Relaxed structures from a DFT study of these cases:
- aniline adsorbed on amorphous SiO2 with 4.1 Si-CH3 per nm²
- the reaction aniline → NHPh* + H* (by N-H scission, opening one of the surface's Si-O bonds) on amorphous SiO2 with 4.1 Si-CH3 per nm²

They can include metastable forms and reference structures, such as a clean host or a free molecule. Learned potentials proposed many of the starting structures, and made any amorphous part.

A slab (C12H31NO54Si29), relaxed in r2SCAN+rVV10 with the first 34 atoms held:
127
Lattice="12.0481 0 0 -0.1842 12.0409 0 0 0 32.5" pbc="T T F"
H 6.495 8.504 6
H 1.397 2.37 6.221
H 5.891 4.253 6.189
H 11.44 11.547 6.236
O 0.269 11.59 6.618
O 0.771 2.226 6.933
O 8.161 3.645 7.092
H 10.634 4.226 7.212
Si 6.606 3.958 7.436
Si 6.571 8.685 7.449
Si 0.771 0.764 7.654
O 7.192 10.182 7.744
H 2.94 4.14 7.884
Si 9.444 3.98 8.027
O 5.941 2.668 8.148
O 7.549 7.546 8.092
O 5.076 8.57 8.086
O 2.237 0.405 8.21
O 6.488 5.182 8.481
O 9.145 0.083 8.704
O 11.695 0.874 8.784
O 9.067 5.368 8.81
O 3.884 10.753 8.875
O 9.703 2.679 8.951
Si 7.654 6.183 8.968
Si 7.948 10.878 9
Si 3.326 0.06 9.346
Si 10.2 1.178 9.301
Si 4.285 9.267 9.312
O 8.806 9.659 9.647
O 2.968 8.441 9.835
O 6.863 11.426 10.101
O 5.329 9.28 10.562
O 2.308 11.819 10.685
Si 2.992 4.301 9.335
O 2.985 5.895 9.488
O 4.467 1.166 9.657
Si 5.356 2.518 9.668
O 4.361 3.744 9.995
O 1.771 3.618 10.155
O 7.329 6.446 10.531
Si 2.841 7.034 10.595
O 6.499 2.621 10.83
O 10.331 1.082 10.9
Si 9.222 9.479 11.205
O 1.416 6.827 11.34
O 10.7 10.038 11.45
O 11.694 3.273 11.564
O 4.144 7.032 11.582
Si 1.263 3.334 11.672
O 9.04 7.966 11.709
Si 7.105 11.45 11.712
O 9.009 3.138 11.818
Si 10.432 2.331 11.93
Si 4.986 8.403 11.913
Si 7.569 2.399 12.036
Si 7.705 7.079 11.97
Si 2.02 0.316 12.13
O 7.927 0.833 12.06
O 8.2 10.347 12.093
O 1.96 1.95 12.195
O 0.34 11.843 12.359
O 6.421 7.955 12.511
O 1.645 4.594 12.653
O 5.885 11.216 12.746
Si 1.168 6.154 12.805
O 3.972 9.246 12.848
Si 11.455 10.602 12.762
H 4.549 4.602 12.917
O 8.059 5.999 13.092
O 0.333 9.351 13.205
O 2.8 11.669 13.245
O 10.742 1.773 13.399
O 7.051 2.705 13.545
O 11.73 6.205 13.453
H 4.159 2.409 13.825
N 4.539 5.04 13.826
H 4.224 5.996 13.774
O 1.971 7.197 13.79
Si 3.389 10.31 13.929
O 10.419 11.198 13.875
H 10.395 4.318 14.165
H 8.896 3.48 14.272
Si 1.173 8.543 14.329
Si 6.011 11.175 14.409
Si 10.335 0.664 14.511
Si 8.577 5.86 14.646
C 3.877 2.9 14.75
C 9.476 4.251 14.748
H 7.126 9.048 14.675
H 8.325 10.329 14.718
O 6.241 0.646 14.944
O 8.777 0.979 14.858
Si 7.357 1.807 14.916
C 4.005 4.29 14.857
O 2.278 9.58 14.861
O 4.571 10.659 14.944
Si 11.329 6.644 15.016
O 9.744 6.98 14.988
C 7.322 10.058 15.036
O 0.089 8.025 15.402
H 6.361 5.429 15.603
H 0.394 0.767 15.746
H 3.342 1.073 15.714
H 6.767 7.141 15.669
C 3.41 2.15 15.818
H 9.733 3.944 15.759
H -0.02 4.392 15.84
C 7.167 6.133 15.799
C 11.384 0.848 16.007
C 3.652 4.903 16.068
H 7.284 10.046 16.128
C 11.92 5.396 16.247
H 3.754 5.98 16.165
H 11.232 1.819 16.481
C 7.131 2.745 16.477
H 6.112 3.137 16.51
H 0.855 5.711 16.601
H 11.16 0.071 16.741
H 7.824 3.559 16.657
H 7.481 6.034 16.841
C 3.06 2.761 17.019
C 3.188 4.142 17.131
H 11.259 5.345 17.115
H 7.227 2.023 17.293
H 2.703 2.171 17.853
H 2.926 4.636 18.06

A slab (C12H31NO54Si29), relaxed in r2SCAN+rVV10 with the first 34 atoms held:
127
Lattice="12.0481 0 0 -0.1842 12.0409 0 0 0 32.5" pbc="T T F"
H 6.495 8.504 6
H 1.397 2.37 6.221
H 5.891 4.253 6.189
H 11.44 11.547 6.236
O 0.269 11.59 6.618
O 0.771 2.226 6.933
O 8.161 3.645 7.092
H 10.634 4.226 7.212
Si 6.606 3.958 7.436
Si 6.571 8.685 7.449
Si 0.771 0.764 7.654
O 7.192 10.182 7.744
H 2.94 4.14 7.884
Si 9.444 3.98 8.027
O 5.941 2.668 8.148
O 7.549 7.546 8.092
O 5.076 8.57 8.086
O 2.237 0.405 8.21
O 6.488 5.182 8.481
O 9.145 0.083 8.704
O 11.695 0.874 8.784
O 9.067 5.368 8.81
O 3.884 10.753 8.875
O 9.703 2.679 8.951
Si 7.654 6.183 8.968
Si 7.948 10.878 9
Si 3.326 0.06 9.346
Si 10.2 1.178 9.301
Si 4.285 9.267 9.312
O 8.806 9.659 9.647
O 2.968 8.441 9.835
O 6.863 11.426 10.101
O 5.329 9.28 10.562
O 2.308 11.819 10.685
Si 2.993 4.303 9.335
O 2.992 5.897 9.489
O 4.468 1.165 9.658
Si 5.357 2.517 9.669
O 4.362 3.742 9.997
O 1.77 3.626 10.157
O 7.326 6.447 10.529
Si 2.841 7.034 10.595
O 6.498 2.621 10.834
O 10.33 1.081 10.9
Si 9.222 9.479 11.204
O 1.414 6.826 11.339
O 10.701 10.039 11.446
O 11.693 3.272 11.561
O 4.142 7.035 11.586
Si 1.261 3.337 11.672
O 9.039 7.966 11.708
Si 7.106 11.45 11.712
O 9.009 3.138 11.818
Si 10.432 2.331 11.93
Si 4.985 8.405 11.915
Si 7.57 2.397 12.039
Si 7.704 7.079 11.968
Si 2.02 0.319 12.129
O 7.93 0.832 12.059
O 8.2 10.346 12.093
O 1.961 1.954 12.192
O 0.339 11.848 12.355
O 6.419 7.954 12.512
O 1.636 4.596 12.657
O 5.887 11.218 12.747
H 4.594 4.448 12.828
Si 1.162 6.156 12.805
O 3.971 9.251 12.847
Si 11.458 10.603 12.756
O 8.06 5.994 13.085
O 0.341 9.355 13.194
O 2.798 11.672 13.246
O 10.743 1.772 13.398
O 11.722 6.212 13.449
O 7.057 2.698 13.55
H 4.285 5.884 13.618
N 4.583 4.926 13.716
H 4.178 2.303 13.828
O 1.967 7.198 13.79
Si 3.388 10.313 13.93
O 10.422 11.195 13.872
H 10.398 4.323 14.165
H 8.907 3.474 14.278
Si 1.172 8.546 14.325
Si 6.013 11.171 14.411
Si 10.341 0.661 14.51
Si 8.572 5.857 14.64
C 3.894 2.836 14.728
C 9.48 4.253 14.749
H 7.118 9.038 14.684
H 8.322 10.315 14.7
C 4.034 4.228 14.776
O 8.784 0.973 14.863
Si 7.365 1.801 14.92
O 2.277 9.581 14.86
O 4.57 10.661 14.944
O 6.251 0.639 14.952
Si 11.32 6.654 15.011
O 9.734 6.983 14.985
C 7.322 10.05 15.033
O 0.079 8.037 15.393
H 6.361 5.399 15.594
H 6.729 7.12 15.624
H 0.404 0.751 15.74
H 3.337 1.056 15.766
C 3.413 2.136 15.824
H 9.742 3.953 15.76
C 7.151 6.125 15.781
H -0.023 4.407 15.851
C 11.395 0.842 16.003
C 3.677 4.896 15.956
H 3.786 5.975 16.008
H 7.3 10.048 16.126
C 11.911 5.413 16.25
H 11.252 1.816 16.473
C 7.143 2.74 16.481
H 6.118 3.115 16.527
H 0.841 5.735 16.611
H 11.166 0.069 16.739
H 7.825 3.565 16.651
H 7.458 6.055 16.827
C 3.062 2.802 16.995
C 3.202 4.186 17.049
H 11.242 5.366 17.113
H 7.262 2.021 17.297
H 2.694 2.252 17.852
H 2.941 4.721 17.955

A slab (C12H31NO54Si29), relaxed in r2SCAN+rVV10 with the first 34 atoms held:
127
Lattice="12.0481 0 0 -0.1842 12.0409 0 0 0 32.5" pbc="T T F"
H 6.495 8.504 6
H 1.397 2.37 6.221
H 5.891 4.253 6.189
H 11.44 11.547 6.236
O 0.269 11.59 6.618
O 0.771 2.226 6.933
O 8.161 3.645 7.092
H 10.634 4.226 7.212
Si 6.606 3.958 7.436
Si 6.571 8.685 7.449
Si 0.771 0.764 7.654
O 7.192 10.182 7.744
H 2.94 4.14 7.884
Si 9.444 3.98 8.027
O 5.941 2.668 8.148
O 7.549 7.546 8.092
O 5.076 8.57 8.086
O 2.237 0.405 8.21
O 6.488 5.182 8.481
O 9.145 0.083 8.704
O 11.695 0.874 8.784
O 9.067 5.368 8.81
O 3.884 10.753 8.875
O 9.703 2.679 8.951
Si 7.654 6.183 8.968
Si 7.948 10.878 9
Si 3.326 0.06 9.346
Si 10.2 1.178 9.301
Si 4.285 9.267 9.312
O 8.806 9.659 9.647
O 2.968 8.441 9.835
O 6.863 11.426 10.101
O 5.329 9.28 10.562
O 2.308 11.819 10.685
Si 2.994 4.303 9.334
O 2.988 5.897 9.483
O 4.469 1.163 9.659
Si 5.355 2.518 9.667
O 4.363 3.743 9.988
O 1.773 3.619 10.156
O 7.333 6.45 10.53
Si 2.845 7.031 10.593
O 6.508 2.621 10.818
O 10.332 1.086 10.901
Si 9.22 9.485 11.206
O 1.414 6.825 11.33
O 10.696 10.05 11.453
O 11.704 3.272 11.576
O 4.142 7.03 11.586
Si 1.275 3.34 11.676
O 9.043 7.972 11.714
Si 7.106 11.459 11.71
O 9.013 3.145 11.815
Si 10.436 2.335 11.931
Si 4.985 8.394 11.914
Si 7.57 2.408 12.027
Si 7.708 7.083 11.967
Si 2.019 0.322 12.127
O 7.928 0.841 12.062
O 8.194 10.35 12.094
O 1.972 1.956 12.204
O 0.335 11.858 12.358
O 6.425 7.955 12.512
O 1.658 4.602 12.653
O 5.882 11.239 12.745
Si 1.176 6.161 12.8
Si 11.45 10.616 12.764
O 3.989 9.252 12.857
O 8.061 5.996 13.085
O 0.328 9.37 13.213
O 2.797 11.668 13.239
O 10.73 1.777 13.404
O 11.735 6.203 13.448
O 7.047 2.723 13.536
O 1.966 7.216 13.777
Si 3.382 10.31 13.923
O 10.41 11.206 13.877
H 4.178 4.875 13.971
H 3.909 2.435 14.182
H 10.402 4.316 14.151
H 8.909 3.47 14.271
Si 1.17 8.549 14.327
Si 5.998 11.204 14.402
Si 10.319 0.669 14.514
Si 8.588 5.856 14.635
C 9.486 4.248 14.739
H 7.088 9.076 14.699
H 8.306 10.34 14.71
O 8.752 0.976 14.849
O 6.206 0.682 14.941
Si 7.348 1.826 14.904
C 3.895 4.45 14.928
O 2.28 9.581 14.864
O 4.553 10.699 14.945
C 3.745 3.076 15.041
Si 11.339 6.64 15.011
O 9.752 6.974 14.988
C 7.302 10.089 15.043
O 0.09 8.025 15.402
H 6.348 5.442 15.567
H 6.784 7.146 15.654
H 3.788 0.577 15.756
H 0.363 0.769 15.793
H 9.752 3.949 15.75
H -0.023 4.383 15.825
C 7.168 6.13 15.775
H 3.809 6.355 15.929
C 11.346 0.856 16.024
C 3.691 5.283 16.026
H 7.275 10.093 16.135
C 11.937 5.388 16.234
C 3.388 2.499 16.267
N 3.203 1.128 16.369
H 11.184 1.83 16.491
C 7.138 2.765 16.469
H 6.146 3.222 16.487
H 0.884 5.692 16.566
H 7.877 3.531 16.672
H 11.101 0.084 16.757
H 7.459 6.01 16.82
H 11.294 5.346 17.116
C 3.339 4.713 17.245
H 3.224 0.77 17.311
H 7.174 2.031 17.279
C 3.181 3.34 17.368
H 3.183 5.345 18.112
H 2.907 2.907 18.325

A slab (C12H31NO54Si29), relaxed in r2SCAN+rVV10 with the first 34 atoms held:
127
Lattice="12.0481 0 0 -0.1842 12.0409 0 0 0 32.5" pbc="T T F"
H 6.495 8.504 6
H 1.397 2.37 6.221
H 5.891 4.253 6.189
H 11.44 11.547 6.236
O 0.269 11.59 6.618
O 0.771 2.226 6.933
O 8.161 3.645 7.092
H 10.634 4.226 7.212
Si 6.606 3.958 7.436
Si 6.571 8.685 7.449
Si 0.771 0.764 7.654
O 7.192 10.182 7.744
H 2.94 4.14 7.884
Si 9.444 3.98 8.027
O 5.941 2.668 8.148
O 7.549 7.546 8.092
O 5.076 8.57 8.086
O 2.237 0.405 8.21
O 6.488 5.182 8.481
O 9.145 0.083 8.704
O 11.695 0.874 8.784
O 9.067 5.368 8.81
O 3.884 10.753 8.875
O 9.703 2.679 8.951
Si 7.654 6.183 8.968
Si 7.948 10.878 9
Si 3.326 0.06 9.346
Si 10.2 1.178 9.301
Si 4.285 9.267 9.312
O 8.806 9.659 9.647
O 2.968 8.441 9.835
O 6.863 11.426 10.101
O 5.329 9.28 10.562
O 2.308 11.819 10.685
Si 2.993 4.302 9.335
O 2.988 5.896 9.487
O 4.468 1.166 9.657
Si 5.357 2.517 9.669
O 4.362 3.743 9.996
O 1.771 3.622 10.156
O 7.327 6.446 10.53
Si 2.841 7.034 10.595
O 6.498 2.62 10.832
O 10.329 1.081 10.9
Si 9.222 9.478 11.205
O 1.415 6.826 11.339
O 10.7 10.038 11.45
O 11.693 3.272 11.559
O 4.143 7.033 11.583
Si 1.261 3.335 11.671
O 9.04 7.966 11.708
Si 7.105 11.449 11.712
O 9.008 3.137 11.818
Si 10.432 2.331 11.929
Si 4.986 8.403 11.914
Si 7.569 2.397 12.039
Si 7.704 7.078 11.969
Si 2.02 0.317 12.13
O 7.927 0.832 12.061
O 8.2 10.346 12.093
O 1.96 1.952 12.194
O 0.339 11.846 12.356
O 6.42 7.954 12.511
O 1.637 4.594 12.655
O 5.886 11.214 12.746
Si 1.164 6.155 12.805
O 3.971 9.247 12.848
Si 11.456 10.603 12.76
H 4.561 4.545 12.873
O 8.06 5.995 13.088
O 0.337 9.354 13.201
O 2.799 11.669 13.246
O 10.743 1.774 13.398
O 11.724 6.21 13.449
O 7.053 2.701 13.548
H 4.245 5.955 13.708
H 4.173 2.368 13.818
N 4.551 4.997 13.774
O 1.967 7.197 13.79
Si 3.388 10.31 13.93
O 10.421 11.199 13.875
H 10.393 4.319 14.165
H 8.899 3.475 14.279
Si 1.172 8.544 14.327
Si 6.013 11.168 14.41
Si 10.34 0.665 14.512
Si 8.573 5.858 14.643
C 3.888 2.873 14.734
C 9.476 4.251 14.749
H 7.142 9.044 14.653
H 8.328 10.334 14.74
C 4.015 4.265 14.817
O 6.249 0.639 14.947
O 8.783 0.979 14.864
Si 7.36 1.803 14.919
O 2.277 9.579 14.861
O 4.571 10.658 14.944
Si 11.324 6.648 15.013
O 9.738 6.98 14.988
C 7.322 10.048 15.035
O 0.083 8.03 15.398
H 6.358 5.412 15.594
H 6.742 7.13 15.639
H 0.404 0.768 15.738
H 3.359 1.062 15.73
C 3.423 2.141 15.815
H 9.736 3.95 15.761
H 0.001 4.401 15.825
C 7.155 6.129 15.786
C 11.395 0.852 16.003
C 3.659 4.899 16.016
H 3.757 5.977 16.094
H 7.267 10.016 16.126
C 11.919 5.399 16.242
H 11.247 1.827 16.473
C 7.129 2.742 16.478
H 6.114 3.147 16.501
H 0.844 5.726 16.61
H 11.172 0.08 16.741
H 7.83 3.548 16.667
H 7.462 6.048 16.831
C 3.072 2.773 17.004
C 3.196 4.156 17.093
H 11.249 5.327 17.101
H 7.206 2.02 17.295
H 2.718 2.196 17.85
H 2.933 4.665 18.013

A slab (C12H31NO54Si29), relaxed in r2SCAN+rVV10 with the first 34 atoms held:
127
Lattice="12.0481 0 0 -0.1842 12.0409 0 0 0 32.5" pbc="T T F"
H 6.495 8.504 6
H 1.397 2.37 6.221
H 5.891 4.253 6.189
H 11.44 11.547 6.236
O 0.269 11.59 6.618
O 0.771 2.226 6.933
O 8.161 3.645 7.092
H 10.634 4.226 7.212
Si 6.606 3.958 7.436
Si 6.571 8.685 7.449
Si 0.771 0.764 7.654
O 7.192 10.182 7.744
H 2.94 4.14 7.884
Si 9.444 3.98 8.027
O 5.941 2.668 8.148
O 7.549 7.546 8.092
O 5.076 8.57 8.086
O 2.237 0.405 8.21
O 6.488 5.182 8.481
O 9.145 0.083 8.704
O 11.695 0.874 8.784
O 9.067 5.368 8.81
O 3.884 10.753 8.875
O 9.703 2.679 8.951
Si 7.654 6.183 8.968
Si 7.948 10.878 9
Si 3.326 0.06 9.346
Si 10.2 1.178 9.301
Si 4.285 9.267 9.312
O 8.806 9.659 9.647
O 2.968 8.441 9.835
O 6.863 11.426 10.101
O 5.329 9.28 10.562
O 2.308 11.819 10.685
Si 2.993 4.303 9.333
O 2.989 5.897 9.481
O 4.469 1.164 9.659
Si 5.354 2.518 9.666
O 4.362 3.743 9.986
O 1.773 3.621 10.159
O 7.332 6.452 10.529
Si 2.846 7.031 10.593
O 6.508 2.625 10.815
O 10.329 1.085 10.901
Si 9.221 9.486 11.206
O 1.416 6.822 11.33
O 10.698 10.05 11.451
O 11.706 3.267 11.578
O 4.143 7.028 11.584
Si 1.276 3.34 11.679
O 9.042 7.974 11.715
Si 7.105 11.459 11.71
O 9.013 3.145 11.815
Si 10.435 2.334 11.932
Si 4.986 8.394 11.914
Si 7.569 2.412 12.025
Si 7.708 7.083 11.966
Si 2.019 0.322 12.127
O 7.921 0.844 12.064
O 8.197 10.355 12.094
O 1.978 1.957 12.208
O 0.332 11.864 12.355
O 6.425 7.955 12.513
O 1.658 4.602 12.657
O 5.881 11.231 12.743
Si 1.172 6.161 12.8
Si 11.451 10.619 12.761
O 3.987 9.249 12.857
O 8.062 5.992 13.08
O 0.333 9.376 13.21
O 2.794 11.664 13.239
O 10.725 1.777 13.407
O 11.728 6.206 13.44
O 7.044 2.731 13.533
O 1.96 7.215 13.78
Si 3.38 10.306 13.924
O 10.409 11.207 13.874
H 3.84 2.722 14.145
H 4.085 5.174 14.127
H 10.397 4.313 14.153
H 8.911 3.459 14.288
Si 1.167 8.55 14.327
Si 5.994 11.207 14.401
Si 10.311 0.667 14.513
Si 8.583 5.851 14.632
C 9.484 4.246 14.744
H 7.084 9.082 14.717
H 8.304 10.344 14.711
O 8.742 0.972 14.842
O 6.193 0.69 14.926
Si 7.341 1.828 14.897
O 2.279 9.578 14.867
O 4.552 10.697 14.944
Si 11.334 6.641 15.005
O 9.746 6.97 14.987
C 7.301 10.098 15.049
C 3.693 3.29 15.058
C 3.828 4.67 15.052
O 0.078 8.031 15.395
H 3.749 0.748 15.557
H 6.348 5.416 15.559
H 6.749 7.127 15.618
H 0.346 0.769 15.804
H 9.755 3.961 15.758
H -0.02 4.385 15.806
C 7.153 6.123 15.76
C 11.327 0.85 16.03
H 7.278 10.114 16.142
N 3.183 1.239 16.234
C 3.362 2.615 16.24
C 3.645 5.41 16.217
C 11.946 5.389 16.219
H 3.752 6.488 16.203
H 11.158 1.821 16.501
C 7.132 2.759 16.466
H 6.136 3.208 16.493
H 0.897 5.692 16.537
H 7.865 3.533 16.665
H 11.079 0.073 16.757
H 7.437 6.026 16.81
H 3.246 0.801 17.14
H 11.316 5.343 17.111
H 7.181 2.024 17.274
C 3.176 3.363 17.41
C 3.324 4.743 17.394
H 2.923 2.853 18.334
H 3.185 5.302 18.313

A slab (C12H31NO54Si29), relaxed in r2SCAN+rVV10 with the first 34 atoms held:
127
Lattice="12.0481 0 0 -0.1842 12.0409 0 0 0 32.5" pbc="T T F"
H 6.495 8.504 6
H 1.397 2.37 6.221
H 5.891 4.253 6.189
H 11.44 11.547 6.236
O 0.269 11.59 6.618
O 0.771 2.226 6.933
O 8.161 3.645 7.092
H 10.634 4.226 7.212
Si 6.606 3.958 7.436
Si 6.571 8.685 7.449
Si 0.771 0.764 7.654
O 7.192 10.182 7.744
H 2.94 4.14 7.884
Si 9.444 3.98 8.027
O 5.941 2.668 8.148
O 7.549 7.546 8.092
O 5.076 8.57 8.086
O 2.237 0.405 8.21
O 6.488 5.182 8.481
O 9.145 0.083 8.704
O 11.695 0.874 8.784
O 9.067 5.368 8.81
O 3.884 10.753 8.875
O 9.703 2.679 8.951
Si 7.654 6.183 8.968
Si 7.948 10.878 9
Si 3.326 0.06 9.346
Si 10.2 1.178 9.301
Si 4.285 9.267 9.312
O 8.806 9.659 9.647
O 2.968 8.441 9.835
O 6.863 11.426 10.101
O 5.329 9.28 10.562
O 2.308 11.819 10.685
Si 2.992 4.302 9.335
O 2.986 5.896 9.488
O 4.467 1.166 9.658
Si 5.357 2.517 9.669
O 4.361 3.744 9.995
O 1.769 3.62 10.155
O 7.327 6.446 10.53
Si 2.841 7.034 10.595
O 6.498 2.62 10.833
O 10.33 1.081 10.9
Si 9.221 9.478 11.205
O 1.415 6.829 11.34
O 10.699 10.038 11.45
O 11.692 3.271 11.561
O 4.144 7.032 11.582
Si 1.26 3.334 11.671
O 9.039 7.965 11.708
Si 7.105 11.449 11.712
O 9.007 3.138 11.818
Si 10.431 2.33 11.93
Si 4.986 8.403 11.913
Si 7.568 2.396 12.039
Si 7.704 7.077 11.969
Si 2.02 0.317 12.13
O 7.929 0.831 12.059
O 8.198 10.345 12.094
O 1.959 1.951 12.194
O 0.339 11.845 12.357
O 6.42 7.954 12.511
O 1.637 4.595 12.654
O 5.886 11.216 12.747
Si 1.161 6.155 12.803
O 3.97 9.246 12.847
Si 11.455 10.602 12.76
H 4.541 4.591 12.891
O 8.059 5.995 13.088
O 0.337 9.353 13.2
O 2.799 11.669 13.246
O 10.74 1.772 13.399
O 11.721 6.212 13.446
O 7.053 2.698 13.548
H 4.222 5.986 13.749
H 4.165 2.397 13.808
N 4.536 5.029 13.799
O 1.966 7.194 13.792
Si 3.387 10.309 13.929
O 10.42 11.197 13.875
H 10.39 4.317 14.165
H 8.894 3.474 14.283
Si 1.17 8.543 14.327
Si 6.012 11.169 14.41
Si 10.338 0.663 14.512
Si 8.57 5.856 14.644
C 3.883 2.889 14.732
H 7.141 9.044 14.654
H 8.327 10.335 14.739
C 4.007 4.28 14.834
C 9.473 4.25 14.751
O 6.247 0.638 14.95
O 8.781 0.977 14.865
Si 7.359 1.802 14.92
O 2.277 9.577 14.86
O 4.57 10.656 14.943
Si 11.322 6.648 15.011
O 9.736 6.979 14.989
C 7.321 10.049 15.035
O 0.08 8.031 15.396
H 6.362 5.398 15.601
H 6.721 7.12 15.618
H 0.402 0.763 15.737
H 3.364 1.063 15.707
C 3.425 2.141 15.805
H 9.735 3.95 15.763
H -0.003 4.399 15.82
C 7.149 6.128 15.783
C 11.394 0.848 16.003
C 3.657 4.896 16.045
H 3.757 5.973 16.138
H 7.266 10.018 16.126
C 11.923 5.398 16.237
H 11.247 1.822 16.474
C 7.129 2.74 16.48
H 6.115 3.146 16.503
H 0.852 5.722 16.597
H 11.17 0.075 16.741
H 7.831 3.543 16.671
H 7.454 6.068 16.83
C 3.079 2.755 17.005
C 3.202 4.137 17.113
H 11.258 5.33 17.101
H 7.205 2.015 17.295
H 2.731 2.166 17.845
H 2.946 4.633 18.043

A slab (C6H24O54Si29), relaxed in r2SCAN+rVV10 with the first 34 atoms held:
113
Lattice="12.0481 0 0 -0.1842 12.0409 0 0 0 32.5" pbc="T T F"
H 6.495 8.504 6
H 1.397 2.37 6.221
H 5.891 4.253 6.189
H 11.44 11.547 6.236
O 0.269 11.59 6.618
O 0.771 2.226 6.933
O 8.161 3.645 7.092
H 10.634 4.226 7.212
Si 6.606 3.958 7.436
Si 6.571 8.685 7.449
Si 0.771 0.764 7.654
O 7.192 10.182 7.744
H 2.94 4.14 7.884
Si 9.444 3.98 8.027
O 5.941 2.668 8.148
O 7.549 7.546 8.092
O 5.076 8.57 8.086
O 2.237 0.405 8.21
O 6.488 5.182 8.481
O 9.145 0.083 8.704
O 11.695 0.874 8.784
O 9.067 5.368 8.81
O 3.884 10.753 8.875
O 9.703 2.679 8.951
Si 7.654 6.183 8.968
Si 7.948 10.878 9
Si 3.326 0.06 9.346
Si 10.2 1.178 9.301
Si 4.285 9.267 9.312
O 8.806 9.659 9.647
O 2.968 8.441 9.835
O 6.863 11.426 10.101
O 5.329 9.28 10.562
O 2.308 11.819 10.685
Si 2.997 4.305 9.335
O 2.989 5.9 9.48
O 4.468 1.165 9.658
Si 5.356 2.518 9.667
O 4.367 3.745 9.985
O 1.779 3.63 10.171
O 7.33 6.454 10.527
Si 2.849 7.031 10.595
O 6.512 2.621 10.815
O 10.334 1.086 10.901
Si 9.223 9.484 11.204
O 1.421 6.817 11.339
O 10.702 10.047 11.441
O 11.709 3.273 11.58
O 4.147 7.029 11.582
Si 1.28 3.34 11.687
O 9.044 7.973 11.715
Si 7.105 11.454 11.711
O 9.016 3.141 11.818
Si 10.44 2.335 11.931
Si 4.982 8.398 11.916
Si 7.572 2.405 12.026
Si 7.705 7.087 11.963
Si 2.027 0.32 12.131
O 7.926 0.838 12.065
O 8.202 10.354 12.093
O 1.974 1.955 12.214
O 0.339 11.858 12.355
O 6.424 7.959 12.512
O 1.654 4.596 12.682
O 5.884 11.222 12.744
Si 1.17 6.158 12.807
O 3.97 9.25 12.847
Si 11.458 10.611 12.75
O 8.061 5.99 13.072
O 0.336 9.362 13.194
O 2.795 11.665 13.247
O 10.736 1.775 13.405
O 11.721 6.208 13.443
O 7.054 2.719 13.537
O 1.954 7.204 13.798
Si 3.385 10.308 13.931
O 10.416 11.198 13.865
H 10.397 4.321 14.168
H 8.914 3.46 14.28
Si 1.166 8.552 14.325
Si 5.999 11.185 14.405
Si 10.324 0.657 14.503
Si 8.57 5.849 14.625
C 9.477 4.246 14.748
H 7.126 9.071 14.669
H 8.321 10.353 14.729
O 6.217 0.665 14.932
O 8.765 0.972 14.854
Si 7.351 1.806 14.895
O 2.269 9.585 14.864
O 4.568 10.658 14.945
Si 11.321 6.655 15.001
O 9.729 6.968 14.993
C 7.317 10.079 15.039
O 0.063 8.044 15.387
H 6.316 5.413 15.5
H 6.721 7.124 15.586
C 7.116 6.117 15.732
H 0.369 0.723 15.762
H 9.736 3.956 15.764
H -0.002 4.41 15.814
C 11.359 0.829 16.011
H 7.272 10.058 16.131
C 11.934 5.41 16.232
H 11.216 1.802 16.483
C 7.123 2.746 16.458
H 6.105 3.14 16.489
H 7.813 3.563 16.639
H 0.863 5.74 16.589
H 11.113 0.057 16.743
H 7.377 6.012 16.786
H 11.275 5.344 17.1
H 7.215 2.028 17.276
